Relaxed structures from a DFT study of Li on Ru's site at the coherent twin boundary on (111) in Ru (Fm-3m)

They can include metastable forms and reference structures, such as a clean host or a free molecule. Learned potentials proposed many of the starting structures, and made any amorphous part.

A guest at one site (LiRu191), relaxed in r2SCAN:
192
Lattice="8.0305 -4.6364 0 0 9.2729 0 0 0 34.8831" pbc="T T T"
Ru 4.013 -2.316 0.041
Ru 6.695 -2.318 0.041
Ru 0 0 0.046
Ru 2.677 -0.001 0.039
Ru 5.354 0 0.046
Ru 1.338 2.319 0.039
Ru 4.016 2.319 0.039
Ru 6.689 2.319 0.041
Ru 0.001 4.634 0.041
Ru 2.677 4.637 0.046
Ru 5.353 4.634 0.041
Ru 1.34 6.957 0.041
Ru 5.354 -3.091 2.245
Ru 8.027 -3.091 2.229
Ru 4.017 -0.775 2.229
Ru 6.684 -0.768 2.227
Ru 2.677 1.545 2.228
Ru 5.357 1.545 2.229
Ru 1.337 3.867 2.229
Ru 4.017 3.867 2.229
Ru 6.7 3.868 2.227
Ru 0 6.182 2.245
Ru 2.677 6.173 2.227
Ru 1.336 8.497 2.229
Ru 5.36 -1.552 4.393
Ru 2.677 -1.531 4.428
Ru 1.347 0.777 4.397
Ru 4.007 0.777 4.397
Ru 6.7 0.771 4.393
Ru 0.013 3.084 4.428
Ru 2.677 3.082 4.397
Ru 5.341 3.084 4.428
Ru 8.025 3.085 4.393
Ru 1.336 5.417 4.393
Ru 4.018 5.417 4.393
Ru 6.684 5.407 4.393
Ru 6.699 -2.313 6.629
Ru 0.013 0.007 6.639
Ru 2.677 -0.032 6.573
Ru 5.341 0.007 6.639
Ru 8.029 -0.009 6.629
Ru 1.31 2.334 6.573
Ru 4.043 2.334 6.573
Ru 6.685 2.324 6.629
Ru 2.677 4.621 6.639
Ru 5.355 4.627 6.629
Ru 1.347 6.958 6.629
Ru 4.007 6.958 6.629
Ru 5.354 -3.091 8.762
Ru 1.341 -0.763 8.762
Ru 4.013 -0.763 8.762
Ru 6.693 -0.773 8.762
Ru 0.01 1.543 8.762
Li 2.677 1.545 8.762
Ru 5.344 1.543 8.762
Ru 1.346 3.856 8.762
Ru 4.008 3.856 8.762
Ru 6.691 3.863 8.762
Ru 0 6.182 8.762
Ru 2.677 6.183 8.762
Ru 6.699 -2.313 10.894
Ru 0.013 0.007 10.884
Ru 2.677 -0.032 10.95
Ru 5.341 0.007 10.884
Ru 8.029 -0.009 10.894
Ru 1.31 2.334 10.95
Ru 4.043 2.334 10.95
Ru 6.685 2.324 10.894
Ru 2.677 4.621 10.884
Ru 5.355 4.627 10.894
Ru 1.347 6.958 10.894
Ru 4.007 6.958 10.894
Ru 5.36 -1.552 13.13
Ru 2.677 -1.531 13.095
Ru 1.347 0.777 13.127
Ru 4.007 0.777 13.127
Ru 6.7 0.771 13.13
Ru 0.013 3.084 13.095
Ru 2.677 3.082 13.127
Ru 5.341 3.084 13.095
Ru 8.025 3.085 13.13
Ru 1.336 5.417 13.13
Ru 4.018 5.417 13.13
Ru 6.684 5.407 13.13
Ru 5.354 -3.091 15.278
Ru 8.027 -3.091 15.294
Ru 4.017 -0.775 15.294
Ru 6.684 -0.768 15.296
Ru 2.677 1.545 15.295
Ru 5.357 1.545 15.294
Ru 1.337 3.867 15.294
Ru 4.017 3.867 15.294
Ru 6.7 3.868 15.296
Ru 0 6.182 15.278
Ru 2.677 6.173 15.296
Ru 1.336 8.497 15.294
Ru 4.013 -2.316 17.483
Ru 6.695 -2.318 17.483
Ru 0 0 17.477
Ru 2.677 -0.001 17.484
Ru 5.354 0 17.477
Ru 1.338 2.319 17.484
Ru 4.016 2.319 17.484
Ru 6.689 2.319 17.483
Ru 0.001 4.634 17.483
Ru 2.677 4.637 17.477
Ru 5.353 4.634 17.483
Ru 1.34 6.957 17.483
Ru 6.692 -3.863 19.675
Ru 5.353 -1.546 19.675
Ru 8.029 -1.545 19.671
Ru 1.338 0.773 19.671
Ru 4.016 0.773 19.671
Ru 6.692 0.773 19.675
Ru 2.677 3.091 19.671
Ru 5.355 3.092 19.671
Ru 1.338 5.409 19.675
Ru 4.016 5.409 19.675
Ru 0 7.727 19.675
Ru 2.677 7.726 19.671
Ru 5.354 -3.091 21.838
Ru 1.339 -0.772 21.839
Ru 4.015 -0.772 21.839
Ru 6.692 -0.772 21.839
Ru 0.001 1.546 21.839
Ru 2.677 1.545 21.845
Ru 5.353 1.546 21.839
Ru 1.339 3.863 21.839
Ru 4.015 3.863 21.839
Ru 6.693 3.864 21.839
Ru 0 6.182 21.838
Ru 2.677 6.181 21.839
Ru 4.016 -2.319 24.066
Ru 6.691 -2.319 24.066
Ru 0 0 24.065
Ru 2.677 0.001 24.064
Ru 5.354 0 24.065
Ru 1.34 2.317 24.064
Ru 4.014 2.317 24.064
Ru 6.693 2.318 24.066
Ru 0 4.638 24.066
Ru 2.677 4.637 24.065
Ru 5.354 4.638 24.066
Ru 1.337 6.954 24.066
Ru 6.693 -3.864 26.203
Ru 2.677 -1.546 26.203
Ru 5.354 -1.545 26.203
Ru 1.338 0.773 26.203
Ru 4.016 0.773 26.203
Ru 6.692 0.773 26.203
Ru 0 3.091 26.203
Ru 2.677 3.091 26.203
Ru 5.354 3.091 26.203
Ru 1.339 5.409 26.203
Ru 4.015 5.409 26.203
Ru 0 7.728 26.203
Ru 4.016 -2.319 28.341
Ru 6.691 -2.319 28.341
Ru 0 0 28.341
Ru 2.677 0.001 28.342
Ru 5.354 0 28.341
Ru 1.34 2.317 28.342
Ru 4.014 2.317 28.342
Ru 6.693 2.318 28.341
Ru 0 4.638 28.341
Ru 2.677 4.637 28.341
Ru 5.354 4.638 28.341
Ru 1.337 6.954 28.341
Ru 5.354 -3.091 30.568
Ru 1.339 -0.772 30.567
Ru 4.015 -0.772 30.567
Ru 6.692 -0.772 30.568
Ru 0.001 1.546 30.567
Ru 2.677 1.545 30.561
Ru 5.353 1.546 30.567
Ru 1.339 3.863 30.567
Ru 4.015 3.863 30.567
Ru 6.693 3.864 30.568
Ru 0 6.182 30.568
Ru 2.677 6.181 30.568
Ru 6.692 -3.863 32.731
Ru 5.353 -1.546 32.731
Ru 8.029 -1.545 32.735
Ru 1.338 0.773 32.736
Ru 4.016 0.773 32.736
Ru 6.692 0.773 32.731
Ru 2.677 3.091 32.736
Ru 5.355 3.092 32.735
Ru 1.338 5.409 32.731
Ru 4.016 5.409 32.731
Ru 0 7.727 32.731
Ru 2.677 7.726 32.735

A guest at one site (LiRu191), relaxed in r2SCAN:
192
Lattice="8.0305 -4.6364 0 0 9.2729 0 0 0 34.8831" pbc="T T T"
Ru 4.012 -2.316 0.04
Ru 6.693 -2.315 0.04
Ru 0 0 0.04
Ru 2.679 -0.002 0.04
Ru 1.338 2.321 0.04
Ru 4.018 2.32 0.04
Ru 6.689 2.318 0.04
Ru 0 4.633 0.04
Ru 5.352 4.634 0.04
Ru 1.341 6.954 0.04
Ru 5.354 0 0.055
Ru 2.677 4.636 0.055
Ru 1.334 -0.77 2.231
Ru 4.021 -0.773 2.229
Ru 6.689 -0.768 2.229
Ru 0 1.54 2.231
Ru 5.351 1.541 2.229
Ru 1.341 3.869 2.229
Ru 4.01 3.864 2.229
Ru 6.697 3.866 2.231
Ru 2.68 6.177 2.229
Ru 5.361 -3.095 2.255
Ru 2.669 1.541 2.255
Ru 0 6.191 2.255
Ru 6.674 -3.853 4.376
Ru 5.355 -1.555 4.397
Ru 2.657 -1.534 4.418
Ru 1.356 0.783 4.376
Ru 4.006 0.777 4.397
Ru 6.7 0.779 4.397
Ru 0 3.068 4.418
Ru 2.676 3.081 4.397
Ru 5.373 3.102 4.418
Ru 1.33 5.415 4.397
Ru 4.024 5.413 4.397
Ru 0 7.707 4.376
Ru 4.012 -2.317 6.629
Ru 6.685 -2.283 6.624
Li 0 0 6.552
Ru 2.711 -0.011 6.624
Ru 5.354 0 6.631
Ru 4.018 2.32 6.629
Ru 6.665 2.294 6.624
Ru 1.346 2.353 6.624
Ru 0 4.633 6.629
Ru 2.677 4.636 6.631
Ru 5.32 4.625 6.624
Ru 1.365 6.931 6.624
Ru 5.364 -3.097 8.752
Ru 1.319 -0.761 8.766
Ru 4.017 -0.774 8.767
Ru 6.693 -0.77 8.767
Ru 0 1.522 8.766
Ru 2.666 1.539 8.752
Ru 5.351 1.544 8.767
Ru 1.338 3.866 8.767
Ru 4.013 3.862 8.767
Ru 6.712 3.875 8.766
Ru 0 6.194 8.752
Ru 2.679 6.181 8.767
Ru 4.013 -2.317 10.888
Ru 6.708 -2.308 10.901
Ru 0 0 10.904
Ru 2.678 -0.018 10.901
Ru 5.354 0 10.901
Ru 1.323 2.328 10.901
Ru 4.018 2.32 10.888
Ru 6.676 2.327 10.901
Ru 0 4.634 10.888
Ru 2.677 4.636 10.901
Ru 5.353 4.618 10.901
Ru 1.355 6.963 10.901
Ru 6.687 -3.861 13.128
Ru 5.357 -1.55 13.123
Ru 2.675 -1.544 13.118
Ru 1.344 0.776 13.128
Ru 4.009 0.772 13.123
Ru 6.695 0.778 13.123
Ru 0 3.088 13.118
Ru 2.674 3.086 13.123
Ru 5.356 3.092 13.118
Ru 1.336 5.414 13.123
Ru 4.021 5.409 13.123
Ru 0 7.721 13.128
Ru 5.353 -3.09 15.291
Ru 1.339 -0.773 15.289
Ru 4.015 -0.772 15.292
Ru 6.692 -0.773 15.292
Ru 0 1.546 15.289
Ru 2.678 1.546 15.291
Ru 5.354 1.545 15.292
Ru 1.339 3.863 15.292
Ru 4.016 3.864 15.292
Ru 6.692 3.864 15.289
Ru 0 6.181 15.291
Ru 2.676 6.182 15.292
Ru 4.016 -2.319 17.482
Ru 6.691 -2.318 17.481
Ru 0 0 17.481
Ru 2.677 0.001 17.481
Ru 5.354 0 17.481
Ru 1.339 2.318 17.481
Ru 4.015 2.318 17.482
Ru 6.692 2.317 17.481
Ru 0 4.637 17.482
Ru 2.677 4.636 17.481
Ru 5.353 4.637 17.481
Ru 1.338 6.954 17.481
Ru 6.693 -3.864 19.672
Ru 2.676 -1.545 19.674
Ru 5.354 -1.546 19.673
Ru 1.338 0.772 19.672
Ru 4.015 0.773 19.673
Ru 6.692 0.773 19.673
Ru 0 3.09 19.674
Ru 2.677 3.091 19.673
Ru 5.354 3.091 19.674
Ru 1.338 5.409 19.673
Ru 4.016 5.409 19.673
Ru 0 7.728 19.672
Ru 5.354 -3.091 21.839
Ru 1.34 -0.773 21.839
Ru 4.015 -0.773 21.839
Ru 6.692 -0.773 21.839
Ru 0 1.547 21.839
Ru 2.676 1.545 21.839
Ru 5.354 1.546 21.839
Ru 1.338 3.864 21.839
Ru 4.015 3.864 21.839
Ru 6.691 3.863 21.839
Ru 0 6.182 21.839
Ru 2.677 6.182 21.839
Ru 4.016 -2.319 24.066
Ru 6.692 -2.319 24.066
Ru 0 0 24.066
Ru 2.677 0.001 24.066
Ru 5.354 0 24.065
Ru 1.339 2.318 24.066
Ru 4.014 2.318 24.066
Ru 6.693 2.318 24.066
Ru 0 4.638 24.066
Ru 2.677 4.636 24.065
Ru 5.354 4.637 24.066
Ru 1.338 6.955 24.066
Ru 6.692 -3.864 26.204
Ru 2.677 -1.545 26.204
Ru 5.354 -1.545 26.204
Ru 1.338 0.773 26.204
Ru 4.016 0.773 26.204
Ru 6.692 0.772 26.204
Ru 0 3.091 26.204
Ru 2.677 3.091 26.204
Ru 5.354 3.091 26.204
Ru 1.339 5.409 26.204
Ru 4.015 5.409 26.204
Ru 0 7.727 26.204
Ru 4.015 -2.318 28.341
Ru 6.692 -2.319 28.341
Ru 0 0 28.34
Ru 2.677 0 28.341
Ru 5.354 0 28.342
Ru 1.338 2.318 28.341
Ru 4.015 2.318 28.341
Ru 6.692 2.318 28.341
Ru 0 4.636 28.341
Ru 2.677 4.636 28.342
Ru 5.354 4.637 28.341
Ru 1.338 6.955 28.341
Ru 5.352 -3.09 30.57
Ru 1.339 -0.773 30.569
Ru 4.016 -0.772 30.568
Ru 6.692 -0.773 30.568
Ru 0 1.546 30.569
Ru 2.678 1.546 30.57
Ru 5.354 1.545 30.568
Ru 1.339 3.864 30.568
Ru 4.015 3.864 30.568
Ru 6.692 3.863 30.569
Ru 0 6.18 30.57
Ru 2.677 6.181 30.568
Ru 6.691 -3.863 32.732
Ru 2.676 -1.545 32.738
Ru 5.354 -1.548 32.733
Ru 1.339 0.773 32.732
Ru 4.013 0.773 32.733
Ru 6.694 0.774 32.733
Ru 0 3.09 32.738
Ru 2.676 3.089 32.733
Ru 5.355 3.092 32.738
Ru 1.337 5.411 32.733
Ru 4.017 5.41 32.733
Ru 0 7.726 32.732

A guest at one site (LiRu191), relaxed in r2SCAN:
192
Lattice="8.0305 -4.6364 0 0 9.2729 0 0 0 34.8831" pbc="T T T"
Ru 0.006 0.003 0.04
Ru 2.671 0.003 0.04
Ru 5.362 -0.001 0.035
Ru 8.027 0.008 0.035
Ru 1.338 2.311 0.04
Ru 6.687 2.311 0.035
Ru 2.681 4.644 0.035
Ru 5.345 4.636 0.035
Ru 4.02 6.947 0.035
Ru 6.703 -2.324 0.066
Ru 4.005 2.312 0.066
Ru 1.338 6.967 0.066
Ru 5.359 -3.085 2.228
Ru 8.014 -3.082 2.206
Ru 6.69 -0.78 2.228
Ru 2.693 1.555 2.206
Ru 5.348 1.551 2.228
Ru 4.017 3.856 2.228
Ru 0.008 6.184 2.228
Ru 2.669 6.184 2.228
Ru 1.338 8.481 2.206
Ru 3.995 -0.761 2.254
Ru 1.338 3.84 2.254
Ru 6.713 3.876 2.254
Ru 5.354 -1.546 4.398
Ru 8.011 -1.518 4.399
Li 1.338 0.773 4.428
Ru 4.049 0.776 4.399
Ru 6.692 0.773 4.394
Ru 2.696 3.118 4.399
Ru 5.353 3.091 4.398
Ru 8.017 3.061 4.399
Ru 1.338 5.41 4.398
Ru 4.015 5.409 4.394
Ru 6.659 5.412 4.399
Ru 2.691 7.697 4.399
Ru 4.014 -2.302 6.626
Ru 6.712 -2.33 6.612
Ru 2.706 -0.017 6.647
Ru 5.339 -0.007 6.626
Ru 3.995 2.307 6.612
Ru 6.693 2.335 6.626
Ru 1.338 2.352 6.647
Ru 0.014 4.627 6.626
Ru 2.663 4.627 6.626
Ru 5.369 4.629 6.626
Ru 8.002 4.62 6.647
Ru 1.338 6.978 6.612
Ru 5.354 -3.088 8.762
Ru 1.338 -0.772 8.761
Ru 4.011 -0.77 8.752
Ru 6.69 -0.774 8.762
Ru 0 1.545 8.761
Ru 2.676 1.545 8.761
Ru 5.354 1.548 8.762
Ru 1.338 3.859 8.752
Ru 4.018 3.862 8.762
Ru 6.696 3.866 8.752
Ru 0.002 6.18 8.762
Ru 2.675 6.18 8.762
Ru 6.694 -2.319 10.891
Ru 0.002 0.001 10.906
Ru 2.675 0.001 10.906
Ru 5.354 0.005 10.897
Ru 8.026 -0.002 10.897
Ru 1.338 2.316 10.906
Ru 4.014 2.317 10.891
Ru 6.696 2.315 10.897
Ru 2.681 4.634 10.897
Ru 5.353 4.641 10.897
Ru 1.338 6.956 10.891
Ru 4.011 6.952 10.897
Ru 2.679 -1.545 13.125
Ru 5.352 -1.544 13.126
Ru 1.338 0.773 13.123
Ru 4.016 0.771 13.125
Ru 6.692 0.773 13.121
Ru 0.001 3.093 13.125
Ru 2.675 3.093 13.125
Ru 5.356 3.092 13.126
Ru 8.028 3.091 13.125
Ru 1.338 5.407 13.126
Ru 4.015 5.409 13.121
Ru 6.691 5.407 13.125
Ru 5.354 -3.091 15.291
Ru 8.029 -3.09 15.291
Ru 4.016 -0.773 15.288
Ru 6.692 -0.773 15.291
Ru 2.678 1.546 15.291
Ru 5.353 1.546 15.291
Ru 1.338 3.864 15.288
Ru 4.015 3.863 15.291
Ru 6.692 3.864 15.288
Ru 0 6.182 15.291
Ru 2.676 6.182 15.291
Ru 1.338 8.499 15.291
Ru 4.015 -2.319 17.482
Ru 6.692 -2.318 17.481
Ru 0.001 0 17.482
Ru 2.676 0 17.482
Ru 5.354 0.001 17.482
Ru 1.338 2.318 17.482
Ru 4.015 2.318 17.481
Ru 6.693 2.318 17.482
Ru 0 4.636 17.482
Ru 2.677 4.636 17.482
Ru 5.354 4.637 17.482
Ru 1.338 6.954 17.481
Ru 6.692 -3.864 19.673
Ru 2.677 -1.546 19.673
Ru 5.354 -1.546 19.673
Ru 1.338 0.773 19.673
Ru 4.016 0.773 19.673
Ru 6.692 0.773 19.673
Ru 0 3.091 19.673
Ru 2.677 3.091 19.673
Ru 5.354 3.091 19.673
Ru 1.338 5.409 19.673
Ru 4.015 5.409 19.673
Ru 0 7.727 19.673
Ru 5.354 -3.091 21.839
Ru 1.338 -0.772 21.839
Ru 4.015 -0.773 21.839
Ru 6.692 -0.773 21.839
Ru 0 1.545 21.839
Ru 2.677 1.545 21.839
Ru 5.353 1.546 21.839
Ru 1.338 3.864 21.839
Ru 4.015 3.863 21.839
Ru 6.692 3.864 21.839
Ru 0 6.182 21.839
Ru 2.676 6.182 21.839
Ru 4.015 -2.318 24.066
Ru 6.692 -2.318 24.065
Ru 0 0 24.065
Ru 2.677 0 24.065
Ru 5.354 0 24.066
Ru 1.338 2.318 24.065
Ru 4.016 2.318 24.065
Ru 6.692 2.318 24.066
Ru 0 4.636 24.066
Ru 2.677 4.636 24.066
Ru 5.354 4.637 24.066
Ru 1.338 6.954 24.065
Ru 6.692 -3.863 26.203
Ru 2.676 -1.546 26.203
Ru 5.354 -1.546 26.203
Ru 1.338 0.773 26.202
Ru 4.015 0.773 26.203
Ru 6.692 0.773 26.203
Ru 0 3.091 26.203
Ru 2.677 3.091 26.203
Ru 5.353 3.091 26.203
Ru 1.338 5.41 26.203
Ru 4.015 5.409 26.203
Ru 0 7.727 26.203
Ru 4.015 -2.318 28.34
Ru 6.691 -2.317 28.343
Ru 2.678 0 28.342
Ru 5.354 0 28.34
Ru 1.338 2.319 28.342
Ru 4.017 2.319 28.343
Ru 6.692 2.318 28.34
Ru 0 4.636 28.34
Ru 2.677 4.636 28.34
Ru 5.354 4.636 28.34
Ru 8.03 4.636 28.342
Ru 1.338 6.953 28.343
Ru 5.355 -3.09 30.566
Ru 1.338 -0.773 30.564
Ru 4.015 -0.772 30.572
Ru 6.693 -0.775 30.566
Ru 0 1.546 30.564
Ru 2.677 1.546 30.564
Ru 5.352 1.546 30.566
Ru 1.338 3.863 30.572
Ru 4.015 3.862 30.566
Ru 6.693 3.864 30.572
Ru 0.001 6.183 30.566
Ru 2.675 6.183 30.566
Ru 2.679 -1.546 32.732
Ru 5.349 -1.543 32.729
Ru 1.338 0.773 32.729
Ru 4.017 0.771 32.732
Ru 6.692 0.773 32.747
Ru 0.001 3.093 32.732
Ru 2.676 3.093 32.732
Ru 5.358 3.094 32.729
Ru 8.028 3.091 32.732
Ru 1.338 5.404 32.729
Ru 4.015 5.409 32.747
Ru 6.691 5.407 32.732

A guest at one site (LiRu191), relaxed in r2SCAN:
192
Lattice="8.0305 -4.6364 0 0 9.2729 0 0 0 34.8831" pbc="T T T"
Ru 4.008 -2.313 0.039
Ru 6.7 -2.315 0.039
Ru 2.677 -0.02 0.017
Ru 1.321 2.328 0.017
Ru 4.033 2.328 0.017
Ru 6.684 2.322 0.039
Ru 0.001 4.628 0.039
Ru 5.353 4.628 0.039
Ru 1.346 6.96 0.039
Ru 0.018 0.011 0.056
Ru 5.335 0.011 0.056
Ru 2.677 4.615 0.056
Ru 5.354 -3.091 2.23
Ru 8 -3.092 2.232
Ru 4.032 -0.799 2.232
Ru 6.692 -0.772 2.234
Li 2.677 1.545 2.222
Ru 5.385 1.544 2.232
Ru 1.324 3.891 2.232
Ru 4.03 3.891 2.232
Ru 6.693 3.864 2.234
Ru 0 6.182 2.23
Ru 2.677 6.181 2.234
Ru 1.322 8.474 2.232
Ru 6.7 -3.868 4.402
Ru 2.677 -1.526 4.379
Ru 5.354 -1.536 4.402
Ru 1.328 0.767 4.424
Ru 4.026 0.767 4.424
Ru 6.684 0.768 4.402
Ru 0.017 3.081 4.379
Ru 2.677 3.103 4.424
Ru 5.337 3.081 4.379
Ru 1.346 5.405 4.402
Ru 4.007 5.405 4.402
Ru 0 7.737 4.402
Ru 6.682 -2.319 6.628
Ru 0.012 0.007 6.597
Ru 2.677 0.006 6.627
Ru 5.342 0.007 6.597
Ru 8.026 0.009 6.628
Ru 1.344 2.315 6.627
Ru 4.01 2.315 6.627
Ru 6.702 2.317 6.628
Ru 2.677 4.623 6.597
Ru 5.358 4.646 6.628
Ru 1.332 6.946 6.628
Ru 4.021 6.946 6.628
Ru 5.354 -3.091 8.753
Ru 1.337 -0.773 8.761
Ru 4.016 -0.773 8.761
Ru 6.692 -0.773 8.762
Ru 0 1.545 8.761
Ru 2.677 1.545 8.765
Ru 5.354 1.545 8.761
Ru 1.339 3.865 8.761
Ru 4.015 3.865 8.761
Ru 6.692 3.864 8.762
Ru 0 6.182 8.753
Ru 2.677 6.182 8.762
Ru 4.012 -2.315 10.901
Ru 6.696 -2.317 10.901
Ru 2.677 -0.004 10.899
Ru 5.355 -0.001 10.894
Ru 1.335 2.32 10.899
Ru 4.019 2.32 10.899
Ru 6.688 2.32 10.901
Ru 0.001 4.632 10.901
Ru 2.677 4.638 10.894
Ru 5.353 4.632 10.901
Ru 8.029 4.636 10.894
Ru 1.342 6.958 10.901
Ru 6.691 -3.863 13.125
Ru 2.677 -1.545 13.122
Ru 5.353 -1.547 13.125
Ru 1.34 0.774 13.125
Ru 4.014 0.774 13.125
Ru 6.693 0.774 13.125
Ru 0 3.091 13.122
Ru 2.677 3.089 13.125
Ru 5.354 3.091 13.122
Ru 1.337 5.41 13.125
Ru 4.017 5.41 13.125
Ru 0 7.726 13.125
Ru 5.354 -3.091 15.289
Ru 1.338 -0.772 15.291
Ru 4.016 -0.772 15.291
Ru 6.692 -0.772 15.292
Ru 0 1.545 15.291
Ru 2.677 1.545 15.288
Ru 5.354 1.545 15.291
Ru 1.339 3.864 15.291
Ru 4.015 3.864 15.291
Ru 6.693 3.864 15.292
Ru 0 6.182 15.289
Ru 2.677 6.181 15.292
Ru 4.015 -2.318 17.482
Ru 6.692 -2.318 17.482
Ru 0 0 17.482
Ru 2.677 0 17.482
Ru 5.354 0 17.482
Ru 1.339 2.318 17.482
Ru 4.015 2.318 17.482
Ru 6.692 2.318 17.482
Ru 0 4.636 17.482
Ru 2.677 4.637 17.482
Ru 5.354 4.636 17.482
Ru 1.338 6.955 17.482
Ru 6.692 -3.864 19.673
Ru 2.677 -1.546 19.673
Ru 5.354 -1.545 19.673
Ru 1.338 0.773 19.673
Ru 4.015 0.773 19.673
Ru 6.692 0.773 19.673
Ru 0 3.091 19.673
Ru 2.677 3.091 19.673
Ru 5.354 3.091 19.673
Ru 1.339 5.409 19.673
Ru 4.015 5.409 19.673
Ru 0 7.728 19.673
Ru 5.354 -3.091 21.84
Ru 1.339 -0.773 21.84
Ru 4.015 -0.773 21.84
Ru 6.692 -0.773 21.839
Ru 0 1.546 21.84
Ru 2.677 1.545 21.841
Ru 5.354 1.546 21.84
Ru 1.338 3.863 21.84
Ru 4.016 3.863 21.84
Ru 6.692 3.864 21.839
Ru 0 6.182 21.84
Ru 2.677 6.182 21.839
Ru 4.016 -2.319 24.065
Ru 6.691 -2.319 24.065
Ru 0 0 24.066
Ru 2.677 0.001 24.066
Ru 5.353 0 24.066
Ru 1.339 2.318 24.066
Ru 4.015 2.318 24.066
Ru 6.693 2.318 24.065
Ru 0 4.638 24.065
Ru 2.677 4.636 24.066
Ru 5.354 4.638 24.065
Ru 1.337 6.954 24.065
Ru 6.693 -3.864 26.203
Ru 2.677 -1.546 26.205
Ru 5.353 -1.545 26.203
Ru 1.338 0.773 26.205
Ru 4.016 0.773 26.205
Ru 6.692 0.773 26.203
Ru -0.001 3.091 26.205
Ru 2.677 3.091 26.205
Ru 5.354 3.091 26.205
Ru 1.339 5.409 26.203
Ru 4.015 5.409 26.203
Ru 0 7.728 26.203
Ru 4.013 -2.316 28.341
Ru 6.695 -2.317 28.341
Ru 0 0 28.347
Ru 2.677 -0.002 28.34
Ru 5.353 0 28.347
Ru 1.337 2.319 28.34
Ru 4.017 2.319 28.34
Ru 6.69 2.319 28.341
Ru 0.001 4.634 28.341
Ru 2.677 4.636 28.347
Ru 5.353 4.634 28.341
Ru 1.34 6.957 28.341
Ru 5.354 -3.091 30.579
Ru 8.029 -3.092 30.565
Ru 4.017 -0.773 30.565
Ru 6.689 -0.771 30.565
Ru 2.677 1.545 30.564
Ru 5.355 1.544 30.565
Ru 1.339 3.866 30.565
Ru 4.015 3.866 30.565
Ru 6.695 3.865 30.565
Ru 0 6.182 30.579
Ru 2.677 6.179 30.565
Ru 1.337 8.499 30.565
Ru 5.358 -1.551 32.73
Ru 1.343 0.776 32.732
Ru 4.01 0.776 32.732
Ru 6.699 0.772 32.73
Ru 2.677 3.085 32.732
Ru 8.026 3.085 32.73
Ru 1.336 5.416 32.73
Ru 4.018 5.416 32.73
Ru 6.685 5.408 32.73
Ru 2.677 -1.532 32.757
Ru 0.011 3.084 32.757
Ru 5.342 3.084 32.757
